Relaxed structures from a DFT study of an adlayer of MeCp on Rh(211)

They can include metastable forms and reference structures, such as a clean host or a free molecule. Learned potentials proposed many of the starting structures, and made any amorphous part.

A slab (C18H21Rh72), relaxed in rev-vdW-DF2 with the first 36 atoms held:
111
Lattice="10.4379 0 0 -2.0876 10.227 0 0 0 27.5" pbc="T T F"
Rh 9.394 0.852 6
Rh 7.307 2.557 6
Rh 5.219 4.261 6
Rh 3.131 5.966 6
Rh 1.044 7.67 6
Rh -1.044 9.375 6
Rh 3.479 0 6.778
Rh 1.392 1.704 6.778
Rh -0.696 3.409 6.778
Rh 7.654 5.114 6.778
Rh 5.567 6.818 6.778
Rh 3.479 8.523 6.778
Rh 5.915 0.852 7.556
Rh 3.827 2.557 7.556
Rh 1.74 4.261 7.556
Rh -0.348 5.966 7.556
Rh 8.002 7.67 7.556
Rh 5.915 9.375 7.556
Rh 0 0 8.334
Rh 8.35 1.704 8.334
Rh 6.263 3.409 8.334
Rh 4.175 5.114 8.334
Rh 2.088 6.818 8.334
Rh 0 8.523 8.334
Rh 2.436 0.852 9.112
Rh 0.348 2.557 9.112
Rh 8.698 4.261 9.112
Rh 6.611 5.966 9.112
Rh 4.523 7.67 9.112
Rh 2.436 9.375 9.112
Rh 6.959 0 9.89
Rh 4.871 1.704 9.89
Rh 2.783 3.409 9.89
Rh 0.696 5.114 9.89
Rh -1.392 6.818 9.89
Rh 6.959 8.523 9.89
Rh 9.388 0.838 10.665
Rh 7.305 2.547 10.652
Rh 5.21 4.253 10.655
Rh 3.129 5.966 10.659
Rh 1.035 7.663 10.66
Rh -1.047 9.371 10.669
Rh 1.367 1.704 11.446
Rh 9.738 3.392 11.418
Rh 7.642 5.1 11.421
Rh 5.563 6.806 11.415
Rh 3.451 8.522 11.446
Rh 1.393 10.212 11.428
Rh 5.922 0.84 12.18
Rh 3.808 2.563 12.204
Rh 1.743 4.26 12.178
Rh -0.361 5.976 12.203
Rh 8.005 7.675 12.195
Rh 5.909 9.379 12.221
Rh 8.349 1.692 13.021
Rh 6.26 3.395 13
Rh 4.166 5.099 13.026
Rh 2.08 6.819 13.017
Rh 0.004 8.519 13.036
Rh 8.342 10.209 13.028
Rh 2.424 0.824 13.672
Rh 8.684 4.227 13.663
Rh 4.494 7.636 13.661
Rh 6.593 5.875 13.801
Rh 0.313 2.515 13.906
Rh 2.415 9.345 13.968
Rh 4.9 1.739 14.401
Rh 0.718 5.139 14.407
Rh 2.754 3.354 14.497
Rh 9.007 6.762 14.485
Rh 6.889 8.416 14.47
Rh 4.876 10.182 14.487
C 6.705 5.749 15.945
C 0.565 2.095 16.029
C -0.262 3.267 16.031
H 4.922 4.533 16.149
H 2.985 6.82 16.143
C 6.151 7.093 16.146
C 2.807 8.985 16.127
C 1.926 10.118 16.112
H -1.421 10.159 16.081
H 9.472 0.603 16.163
H 9.093 3.204 16.161
H 6.433 3.617 16.176
C 1.942 2.549 16.323
C 8.15 5.894 16.251
H 5.087 7.208 16.334
H 1.337 7.423 16.303
H 0.85 10.029 16.272
C 4.784 1.119 16.373
C 0.552 4.447 16.36
C 4.173 9.521 16.383
C 6.176 0.719 16.5
C 0.072 0.761 16.494
C 1.926 3.97 16.516
C 5.965 4.558 16.503
H 8.705 5.048 16.64
C 8.438 7.257 16.585
C 2.38 7.622 16.594
C 7.182 8.006 16.555
H 2.625 1.878 16.831
H 4.405 1.964 16.949
H 4.914 8.949 16.931
H 6.935 1.35 16.963
H 2.689 4.541 17.046
H 0.178 5.277 16.963
H -1.113 7.607 17.117
H 7.024 8.922 17.123
H 0.113 0.711 17.601
H 5.971 4.591 17.612
H 2.469 7.554 17.696

A slab (C18H21Rh72), relaxed in rev-vdW-DF2 with the first 36 atoms held:
111
Lattice="10.4379 0 0 -2.0876 10.227 0 0 0 27.5" pbc="T T F"
Rh 9.394 0.852 6
Rh 7.307 2.557 6
Rh 5.219 4.261 6
Rh 3.131 5.966 6
Rh 1.044 7.67 6
Rh -1.044 9.375 6
Rh 3.479 0 6.778
Rh 1.392 1.704 6.778
Rh -0.696 3.409 6.778
Rh 7.654 5.114 6.778
Rh 5.567 6.818 6.778
Rh 3.479 8.523 6.778
Rh 5.915 0.852 7.556
Rh 3.827 2.557 7.556
Rh 1.74 4.261 7.556
Rh -0.348 5.966 7.556
Rh 8.002 7.67 7.556
Rh 5.915 9.375 7.556
Rh 0 0 8.334
Rh 8.35 1.704 8.334
Rh 6.263 3.409 8.334
Rh 4.175 5.114 8.334
Rh 2.088 6.818 8.334
Rh 0 8.523 8.334
Rh 2.436 0.852 9.112
Rh 0.348 2.557 9.112
Rh 8.698 4.261 9.112
Rh 6.611 5.966 9.112
Rh 4.523 7.67 9.112
Rh 2.436 9.375 9.112
Rh 6.959 0 9.89
Rh 4.871 1.704 9.89
Rh 2.783 3.409 9.89
Rh 0.696 5.114 9.89
Rh -1.392 6.818 9.89
Rh 6.959 8.523 9.89
Rh 9.387 0.843 10.661
Rh 7.304 2.554 10.661
Rh 5.212 4.252 10.661
Rh 3.129 5.963 10.661
Rh 1.037 7.661 10.661
Rh -1.046 9.372 10.661
Rh 1.375 1.698 11.422
Rh 9.741 3.388 11.438
Rh 7.638 5.107 11.422
Rh 5.566 6.797 11.438
Rh 3.463 8.516 11.422
Rh 1.39 10.206 11.438
Rh 5.91 0.856 12.185
Rh 3.831 2.548 12.202
Rh 1.735 4.265 12.184
Rh -0.344 5.957 12.202
Rh 7.998 7.674 12.185
Rh 5.919 9.366 12.203
Rh 8.346 1.696 13.019
Rh 6.25 3.395 13.031
Rh 4.171 5.105 13.019
Rh 2.075 6.804 13.031
Rh -0.004 8.514 13.019
Rh 8.338 10.213 13.031
Rh 2.41 0.833 13.664
Rh 8.673 4.242 13.663
Rh 4.498 7.651 13.664
Rh 0.318 2.52 13.877
Rh 6.581 5.928 13.877
Rh 2.406 9.337 13.877
Rh 6.965 0.035 14.424
Rh 2.789 3.444 14.424
Rh -1.386 6.853 14.424
Rh 4.81 1.666 14.503
Rh 0.635 5.075 14.503
Rh 6.898 8.484 14.504
C 1.077 2.138 16.02
C -0.241 2.694 15.968
C 7.34 5.546 16.02
C 6.022 6.101 15.968
C 3.165 8.956 16.02
C 1.847 9.51 15.968
H 1.275 1.073 16.137
H 9.278 2.117 16.099
H 7.539 4.481 16.136
H 5.104 5.524 16.099
H 3.364 7.89 16.136
H 0.929 8.933 16.099
C 4.05 0.713 16.307
C -0.125 4.123 16.307
C 6.137 7.531 16.308
C 2.033 3.208 16.362
C 8.296 6.617 16.362
C 4.121 10.026 16.362
C 5.429 1.029 16.55
C 1.255 4.439 16.549
C 7.517 7.846 16.55
H 3.227 1.246 16.768
H -0.947 4.656 16.768
H 5.315 8.064 16.769
H 2.905 3.038 17.001
H -1.27 6.447 17.001
H 4.992 9.857 17.001
H 6.981 2.411 17.11
H 2.809 5.819 17.11
H -1.37 9.23 17.111
H 5.341 3.087 17.222
H 1.169 6.497 17.221
H 7.426 9.902 17.231
C 5.939 2.176 17.372
C 1.765 5.586 17.372
C 8.026 8.992 17.375
H 5.913 1.922 18.449
H 1.739 5.332 18.448
H 8.005 8.733 18.451

A slab (C18H21Rh72), relaxed in rev-vdW-DF2 with the first 36 atoms held:
111
Lattice="10.4379 0 0 -2.0876 10.227 0 0 0 27.5" pbc="T T F"
Rh 9.394 0.852 6
Rh 7.307 2.557 6
Rh 5.219 4.261 6
Rh 3.131 5.966 6
Rh 1.044 7.67 6
Rh -1.044 9.375 6
Rh 3.479 0 6.778
Rh 1.392 1.704 6.778
Rh -0.696 3.409 6.778
Rh 7.654 5.114 6.778
Rh 5.567 6.818 6.778
Rh 3.479 8.523 6.778
Rh 5.915 0.852 7.556
Rh 3.827 2.557 7.556
Rh 1.74 4.261 7.556
Rh -0.348 5.966 7.556
Rh 8.002 7.67 7.556
Rh 5.915 9.375 7.556
Rh 0 0 8.334
Rh 8.35 1.704 8.334
Rh 6.263 3.409 8.334
Rh 4.175 5.114 8.334
Rh 2.088 6.818 8.334
Rh 0 8.523 8.334
Rh 2.436 0.852 9.112
Rh 0.348 2.557 9.112
Rh 8.698 4.261 9.112
Rh 6.611 5.966 9.112
Rh 4.523 7.67 9.112
Rh 2.436 9.375 9.112
Rh 6.959 0 9.89
Rh 4.871 1.704 9.89
Rh 2.783 3.409 9.89
Rh 0.696 5.114 9.89
Rh -1.392 6.818 9.89
Rh 6.959 8.523 9.89
Rh 9.387 0.841 10.66
Rh 7.305 2.552 10.653
Rh 5.21 4.255 10.656
Rh 3.128 5.965 10.668
Rh 1.037 7.658 10.666
Rh -1.047 9.364 10.663
Rh 1.381 1.695 11.42
Rh 9.739 3.398 11.412
Rh 7.638 5.105 11.424
Rh 5.568 6.807 11.42
Rh 3.452 8.525 11.445
Rh 1.393 10.212 11.423
Rh 5.918 0.849 12.177
Rh 3.814 2.568 12.207
Rh 1.742 4.271 12.192
Rh -0.356 5.98 12.221
Rh 8.007 7.67 12.192
Rh 5.902 9.384 12.215
Rh 8.349 1.694 13.017
Rh 6.264 3.407 13.009
Rh 4.181 5.111 13.032
Rh 2.08 6.807 13.035
Rh 0.013 8.522 13.028
Rh 8.344 10.207 13.021
Rh 2.424 0.824 13.667
Rh 8.673 4.23 13.661
Rh 4.499 7.642 13.664
Rh 0.333 2.476 13.791
Rh 6.614 5.892 13.85
Rh 2.411 9.353 13.957
Rh 4.894 1.756 14.404
Rh 6.896 8.459 14.446
Rh 2.739 3.367 14.487
Rh 0.627 5.03 14.461
Rh 9.039 6.799 14.482
Rh 4.867 10.197 14.478
C 0.422 2.37 15.931
C 6.837 5.883 16.029
H 9.11 1.104 16.113
C -0.156 3.703 16.12
H 3.022 6.833 16.121
C 2.795 8.999 16.11
C 1.87 10.096 16.083
H 0.215 0.244 16.178
H 5.144 4.545 16.233
C 6.181 7.188 16.173
H 0.797 9.958 16.234
C 1.859 2.532 16.252
H 6.712 3.735 16.275
H 9.209 3.792 16.28
C 8.27 6.157 16.342
H 5.109 7.239 16.343
H 1.367 7.414 16.276
C 4.677 1.124 16.363
C 4.138 9.582 16.371
C 6.082 0.779 16.489
C 10.144 1.169 16.487
C 0.855 4.633 16.547
C 7.139 8.2 16.536
C 2.122 3.901 16.588
C 6.179 4.645 16.593
C 2.404 7.627 16.572
C 8.443 7.558 16.573
H 2.41 1.687 16.651
H 8.891 5.421 16.84
H 4.255 1.948 16.94
H 4.884 9.038 16.943
H 6.816 1.438 16.951
H -1.116 8.014 17.032
H 6.919 9.135 17.049
H 2.999 4.267 17.123
H 0.675 5.547 17.113
H 10.128 1.215 17.596
H 6.176 4.686 17.701
H 2.492 7.56 17.674

A slab (C18H21Rh72), relaxed in rev-vdW-DF2 with the first 36 atoms held:
111
Lattice="10.4379 0 0 -2.0876 10.227 0 0 0 27.5" pbc="T T F"
Rh 9.394 0.852 6
Rh 7.307 2.557 6
Rh 5.219 4.261 6
Rh 3.131 5.966 6
Rh 1.044 7.67 6
Rh -1.044 9.375 6
Rh 3.479 0 6.778
Rh 1.392 1.704 6.778
Rh -0.696 3.409 6.778
Rh 7.654 5.114 6.778
Rh 5.567 6.818 6.778
Rh 3.479 8.523 6.778
Rh 5.915 0.852 7.556
Rh 3.827 2.557 7.556
Rh 1.74 4.261 7.556
Rh -0.348 5.966 7.556
Rh 8.002 7.67 7.556
Rh 5.915 9.375 7.556
Rh 0 0 8.334
Rh 8.35 1.704 8.334
Rh 6.263 3.409 8.334
Rh 4.175 5.114 8.334
Rh 2.088 6.818 8.334
Rh 0 8.523 8.334
Rh 2.436 0.852 9.112
Rh 0.348 2.557 9.112
Rh 8.698 4.261 9.112
Rh 6.611 5.966 9.112
Rh 4.523 7.67 9.112
Rh 2.436 9.375 9.112
Rh 6.959 0 9.89
Rh 4.871 1.704 9.89
Rh 2.783 3.409 9.89
Rh 0.696 5.114 9.89
Rh -1.392 6.818 9.89
Rh 6.959 8.523 9.89
Rh 9.387 0.845 10.659
Rh 7.306 2.555 10.658
Rh 5.211 4.254 10.659
Rh 3.131 5.964 10.658
Rh 1.036 7.663 10.659
Rh -1.045 9.373 10.658
Rh 1.366 1.702 11.448
Rh 9.739 3.394 11.425
Rh 7.629 5.111 11.448
Rh 5.564 6.803 11.425
Rh 3.454 8.52 11.448
Rh 1.389 10.212 11.424
Rh 5.921 0.847 12.18
Rh 3.812 2.563 12.2
Rh 1.746 4.256 12.18
Rh -0.363 5.972 12.2
Rh 8.009 7.665 12.18
Rh 5.899 9.381 12.2
Rh 8.343 1.692 13.03
Rh 6.255 3.401 13.009
Rh 4.168 5.101 13.03
Rh 2.08 6.811 13.009
Rh -0.007 8.51 13.03
Rh 8.343 10.22 13.009
Rh 2.422 0.821 13.669
Rh 8.685 4.23 13.669
Rh 4.51 7.639 13.669
Rh 0.314 2.509 13.923
Rh 6.577 5.918 13.923
Rh 2.402 9.327 13.92
Rh 4.897 1.712 14.41
Rh 0.722 5.122 14.41
Rh 6.985 8.531 14.41
Rh 2.764 3.345 14.496
Rh 9.026 6.754 14.496
Rh 4.851 10.162 14.496
C 2.672 8.901 16.049
C 0.59 2.081 16.052
C -0.197 3.283 16.068
H 6.892 3.322 16.095
C 6.851 5.487 16.05
H 2.704 6.736 16.097
C 6.064 6.688 16.066
H -1.459 10.144 16.095
C 1.89 10.105 16.067
H 9.452 0.624 16.219
H 9.16 3.267 16.214
H 5.276 4.03 16.217
H 4.983 6.672 16.212
H 1.091 7.449 16.215
H 0.809 10.093 16.212
C 1.986 2.496 16.326
C 8.247 5.902 16.325
C 4.069 9.309 16.324
C 4.84 1.026 16.378
C 0.661 4.435 16.376
C 6.922 7.841 16.375
C 6.197 0.5 16.524
C 0.063 0.758 16.525
C 2.02 3.914 16.523
C 6.325 4.165 16.523
C 8.281 7.32 16.523
C 2.14 7.58 16.523
H 2.669 1.807 16.808
H 8.93 5.212 16.806
H 4.75 8.616 16.804
H 4.511 1.874 16.982
H 2.807 4.458 17.048
H 0.329 5.282 16.98
H -1.371 7.864 17.049
H 6.588 8.687 16.98
H 6.985 1.039 17.051
H 0.126 0.7 17.63
H 6.387 4.107 17.628
H 2.2 7.525 17.628

A slab (C24H28Rh72), relaxed in rev-vdW-DF2 with the first 36 atoms held:
124
Lattice="10.4379 0 0 -2.0876 10.227 0 0 0 27.5" pbc="T T F"
Rh 9.394 0.852 6
Rh 7.307 2.557 6
Rh 5.219 4.261 6
Rh 3.131 5.966 6
Rh 1.044 7.67 6
Rh -1.044 9.375 6
Rh 3.479 0 6.778
Rh 1.392 1.704 6.778
Rh -0.696 3.409 6.778
Rh 7.654 5.114 6.778
Rh 5.567 6.818 6.778
Rh 3.479 8.523 6.778
Rh 5.915 0.852 7.556
Rh 3.827 2.557 7.556
Rh 1.74 4.261 7.556
Rh -0.348 5.966 7.556
Rh 8.002 7.67 7.556
Rh 5.915 9.375 7.556
Rh 0 0 8.334
Rh 8.35 1.704 8.334
Rh 6.263 3.409 8.334
Rh 4.175 5.114 8.334
Rh 2.088 6.818 8.334
Rh 0 8.523 8.334
Rh 2.436 0.852 9.112
Rh 0.348 2.557 9.112
Rh 8.698 4.261 9.112
Rh 6.611 5.966 9.112
Rh 4.523 7.67 9.112
Rh 2.436 9.375 9.112
Rh 6.959 0 9.89
Rh 4.871 1.704 9.89
Rh 2.783 3.409 9.89
Rh 0.696 5.114 9.89
Rh -1.392 6.818 9.89
Rh 6.959 8.523 9.89
Rh 3.132 5.956 10.646
Rh 1.036 7.658 10.633
Rh -1.057 9.368 10.646
Rh 9.382 0.835 10.68
Rh 7.296 2.543 10.69
Rh 5.201 4.233 10.682
Rh 1.384 1.675 11.388
Rh 9.733 3.388 11.379
Rh 7.645 5.088 11.371
Rh 5.546 6.803 11.391
Rh 3.456 8.526 11.402
Rh 1.381 10.209 11.408
Rh 5.903 0.873 12.242
Rh 3.832 2.537 12.231
Rh 1.75 4.266 12.22
Rh -0.343 5.963 12.182
Rh 7.999 7.686 12.191
Rh 5.906 9.393 12.204
Rh 2.079 6.79 12.957
Rh -0.02 8.51 12.959
Rh 4.15 5.101 13.147
Rh 8.345 1.701 13.171
Rh 6.226 3.384 13.189
Rh 8.349 10.192 13.189
Rh 8.712 4.265 13.648
Rh 6.655 5.995 13.639
Rh 4.508 7.649 13.649
Rh 2.432 0.838 13.661
Rh 0.38 2.538 13.658
Rh 2.344 9.311 13.782
Rh 9.032 6.798 14.44
Rh 2.719 3.384 14.511
Rh 0.62 5.061 14.48
Rh 6.893 8.465 14.49
Rh 4.806 10.12 14.514
Rh 4.721 1.513 14.95
C 5.959 4.345 15.129
C 4.64 5.047 15.238
C 8.786 1.839 15.316
C 0.029 0.187 15.397
C -0.177 1.666 15.396
H 6.867 4.937 15.427
H 4.692 6.113 15.53
H 8.405 2.815 15.631
H 2.873 7.346 15.659
C 2.775 8.432 15.711
H 0.547 8.641 15.723
H -1.095 10.022 15.731
C 1.519 9.128 15.766
C 8.193 0.641 15.942
C 5.85 3.103 15.907
C 3.763 4.235 16.133
C 7.174 9.833 16.064
H 0.336 2.224 16.199
C 3.826 9.3 16.256
H 6.721 2.655 16.376
C 0.278 6.123 16.378
C 3.806 0.18 16.473
C 4.54 3.042 16.477
H 1.185 6.712 16.458
C -1.032 6.751 16.551
C 5.221 0.284 16.708
C 0.138 4.739 16.713
H -1.083 7.803 16.833
H 7.614 0.813 16.859
H 4.618 8.857 16.865
H 2.058 1.419 16.955
H 0.953 4.065 16.952
H 6.54 6.563 17.011
C 8.535 5.741 17.149
H 2.626 5.826 17.143
C 9.229 4.546 17.188
C 2.744 0.698 17.42
H 4.339 2.557 17.43
C 3.222 4.938 17.361
H 5.643 0.92 17.489
C 7.302 9.329 17.49
H 8.832 3.605 17.573
H 8.083 8.584 17.648
C 7.166 5.974 17.703
H 0.054 10.079 17.791
H 6.656 5.022 17.913
H 6.356 8.901 17.856
H 2.628 4.269 18.001
H 4.089 5.268 17.965
H 7.535 10.195 18.142
H 3.193 1.178 18.301
H 7.219 6.542 18.648

A slab (C24H28Rh72), relaxed in rev-vdW-DF2 with the first 36 atoms held:
124
Lattice="10.4379 0 0 -2.0876 10.227 0 0 0 27.5" pbc="T T F"
Rh 9.394 0.852 6
Rh 7.307 2.557 6
Rh 5.219 4.261 6
Rh 3.131 5.966 6
Rh 1.044 7.67 6
Rh -1.044 9.375 6
Rh 3.479 0 6.778
Rh 1.392 1.704 6.778
Rh -0.696 3.409 6.778
Rh 7.654 5.114 6.778
Rh 5.567 6.818 6.778
Rh 3.479 8.523 6.778
Rh 5.915 0.852 7.556
Rh 3.827 2.557 7.556
Rh 1.74 4.261 7.556
Rh -0.348 5.966 7.556
Rh 8.002 7.67 7.556
Rh 5.915 9.375 7.556
Rh 0 0 8.334
Rh 8.35 1.704 8.334
Rh 6.263 3.409 8.334
Rh 4.175 5.114 8.334
Rh 2.088 6.818 8.334
Rh 0 8.523 8.334
Rh 2.436 0.852 9.112
Rh 0.348 2.557 9.112
Rh 8.698 4.261 9.112
Rh 6.611 5.966 9.112
Rh 4.523 7.67 9.112
Rh 2.436 9.375 9.112
Rh 6.959 0 9.89
Rh 4.871 1.704 9.89
Rh 2.783 3.409 9.89
Rh 0.696 5.114 9.89
Rh -1.392 6.818 9.89
Rh 6.959 8.523 9.89
Rh 9.378 0.84 10.639
Rh 7.287 2.555 10.655
Rh 5.22 4.26 10.655
Rh 3.122 5.96 10.651
Rh 1.037 7.663 10.666
Rh -1.042 9.367 10.657
Rh 1.387 1.699 11.389
Rh 9.721 3.406 11.404
Rh 7.651 5.105 11.418
Rh 5.559 6.817 11.423
Rh 3.479 8.494 11.43
Rh 1.374 10.222 11.408
Rh 5.885 0.86 12.237
Rh 3.833 2.564 12.191
Rh 1.747 4.274 12.189
Rh -0.388 5.953 12.229
Rh 8 7.671 12.229
Rh 5.914 9.375 12.192
Rh 8.356 1.675 12.944
Rh 10.433 0.01 12.993
Rh 4.164 5.147 12.98
Rh -0.076 8.517 13.018
Rh 6.215 3.436 13.069
Rh 2.068 6.835 13.09
Rh 0.315 2.533 13.64
Rh 6.635 6.007 13.702
Rh 2.435 9.376 13.662
Rh 2.35 0.846 13.752
Rh 8.732 4.126 13.885
Rh 4.592 7.653 13.879
Rh 2.759 3.386 14.425
Rh 0.7 5.038 14.462
Rh 7.024 8.57 14.508
Rh 4.843 10.218 14.456
Rh 4.721 1.564 14.611
Rh 8.995 6.628 14.816
C 1.54 7.684 15.072
C 6.28 3.8 15.157
C 7.553 3.152 15.425
H 2.238 8.509 15.398
H 7.662 2.071 15.463
H 5.342 3.331 15.501
C 6.434 5.203 15.596
H 3.012 6.05 15.626
C 1.975 6.37 15.602
C 0.156 7.885 15.62
H -0.183 8.9 15.8
C 2.118 1.078 15.861
H 1.321 0.369 16.071
C 1.885 2.508 16.143
C 8.429 4.038 16.106
H 5.581 5.666 16.094
C 4.828 7.958 16.095
C 7.798 5.362 16.171
C 3.499 0.818 16.295
H 0.899 2.913 16.328
C 4.329 9.329 16.313
C 6.274 8.043 16.406
C 0.958 5.851 16.456
H 4.251 7.123 16.507
C 3.109 3.101 16.59
C -0.127 6.829 16.576
C 6.646 9.406 16.626
C 5.437 10.203 16.552
H 3.326 9.528 16.668
H 1.694 10.056 16.651
C 4.098 2.028 16.766
H 6.807 7.229 16.875
H 7.462 0.956 17.019
H 9.599 2.478 16.991
H 3.202 4.056 17.113
H 7.891 5.886 17.125
C 9.253 3.49 17.228
H 1.175 5.122 17.239
H 10.097 0.716 17.267
H -1.718 9.321 17.261
C 7.801 9.882 17.447
H -0.332 4.102 17.525
H 5.898 2.913 17.622
C 5.151 2.131 17.832
H 5.672 1.18 17.987
C -0.703 7.035 17.956
H 8.752 7.516 17.975
H 8.59 3.404 18.111
H -0.784 6.08 18.496
H -0.013 7.674 18.539
H 7.559 9.779 18.523
H 4.665 2.402 18.786

A slab (C24H28Rh72), relaxed in rev-vdW-DF2 with the first 36 atoms held:
124
Lattice="10.4379 0 0 -2.0876 10.227 0 0 0 27.5" pbc="T T F"
Rh 9.394 0.852 6
Rh 7.307 2.557 6
Rh 5.219 4.261 6
Rh 3.131 5.966 6
Rh 1.044 7.67 6
Rh -1.044 9.375 6
Rh 3.479 0 6.778
Rh 1.392 1.704 6.778
Rh -0.696 3.409 6.778
Rh 7.654 5.114 6.778
Rh 5.567 6.818 6.778
Rh 3.479 8.523 6.778
Rh 5.915 0.852 7.556
Rh 3.827 2.557 7.556
Rh 1.74 4.261 7.556
Rh -0.348 5.966 7.556
Rh 8.002 7.67 7.556
Rh 5.915 9.375 7.556
Rh 0 0 8.334
Rh 8.35 1.704 8.334
Rh 6.263 3.409 8.334
Rh 4.175 5.114 8.334
Rh 2.088 6.818 8.334
Rh 0 8.523 8.334
Rh 2.436 0.852 9.112
Rh 0.348 2.557 9.112
Rh 8.698 4.261 9.112
Rh 6.611 5.966 9.112
Rh 4.523 7.67 9.112
Rh 2.436 9.375 9.112
Rh 6.959 0 9.89
Rh 4.871 1.704 9.89
Rh 2.783 3.409 9.89
Rh 0.696 5.114 9.89
Rh -1.392 6.818 9.89
Rh 6.959 8.523 9.89
Rh 3.132 5.956 10.646
Rh 1.036 7.658 10.632
Rh -1.058 9.367 10.646
Rh 9.382 0.835 10.681
Rh 7.297 2.543 10.69
Rh 5.201 4.233 10.682
Rh 1.384 1.675 11.389
Rh 9.733 3.388 11.379
Rh 7.644 5.088 11.371
Rh 5.545 6.802 11.391
Rh 3.456 8.526 11.402
Rh 1.381 10.21 11.408
Rh 5.903 0.873 12.242
Rh 3.832 2.538 12.232
Rh 1.751 4.266 12.22
Rh -0.343 5.963 12.182
Rh 7.999 7.686 12.191
Rh 5.906 9.393 12.204
Rh 2.079 6.791 12.957
Rh -0.02 8.51 12.958
Rh 4.153 5.101 13.15
Rh 8.344 1.701 13.171
Rh 6.226 3.384 13.191
Rh 8.349 10.193 13.189
Rh 8.712 4.266 13.647
Rh 6.654 5.997 13.638
Rh 4.508 7.649 13.649
Rh 2.432 0.839 13.66
Rh 0.379 2.538 13.659
Rh 2.344 9.312 13.781
Rh 9.031 6.797 14.441
Rh 2.721 3.386 14.512
Rh 0.62 5.061 14.479
Rh 6.893 8.466 14.489
Rh 4.804 10.12 14.515
Rh 4.718 1.511 14.956
C 5.969 4.329 15.136
C 4.655 5.044 15.237
C 8.78 1.837 15.318
C 0.025 0.185 15.4
C -0.182 1.664 15.397
H 6.881 4.913 15.429
H 4.715 6.11 15.531
H 8.399 2.812 15.634
H 2.872 7.346 15.655
C 2.772 8.431 15.708
H 0.543 8.637 15.719
H -1.098 10.022 15.732
C 1.515 9.125 15.765
C 8.189 0.638 15.945
C 5.845 3.092 15.92
C 3.767 4.242 16.13
C 7.171 9.831 16.067
H 0.333 2.224 16.198
C 3.821 9.3 16.256
H 6.71 2.641 16.397
C 0.277 6.121 16.377
C 3.799 0.175 16.475
C 4.532 3.045 16.483
H 1.182 6.713 16.456
C -1.034 6.743 16.553
C 5.214 0.282 16.711
C 0.144 4.737 16.713
H -1.089 7.795 16.836
H 7.609 0.81 16.861
H 0.962 4.065 16.949
H 4.611 8.855 16.866
H 2.059 1.425 16.958
H 6.538 6.544 17.02
H 2.639 5.848 17.127
C 9.236 4.538 17.191
C 8.537 5.73 17.152
C 2.737 0.695 17.422
H 4.319 2.56 17.433
C 3.229 4.957 17.353
H 5.633 0.916 17.495
C 7.297 9.323 17.492
H 8.844 3.596 17.576
H 8.079 8.578 17.648
C 7.17 5.96 17.711
H 0.04 10.078 17.785
H 6.664 5.008 17.928
H 6.351 8.892 17.854
H 2.63 4.298 17.998
H 4.097 5.288 17.955
H 7.526 10.186 18.147
H 3.189 1.165 18.306
H 7.226 6.532 18.653
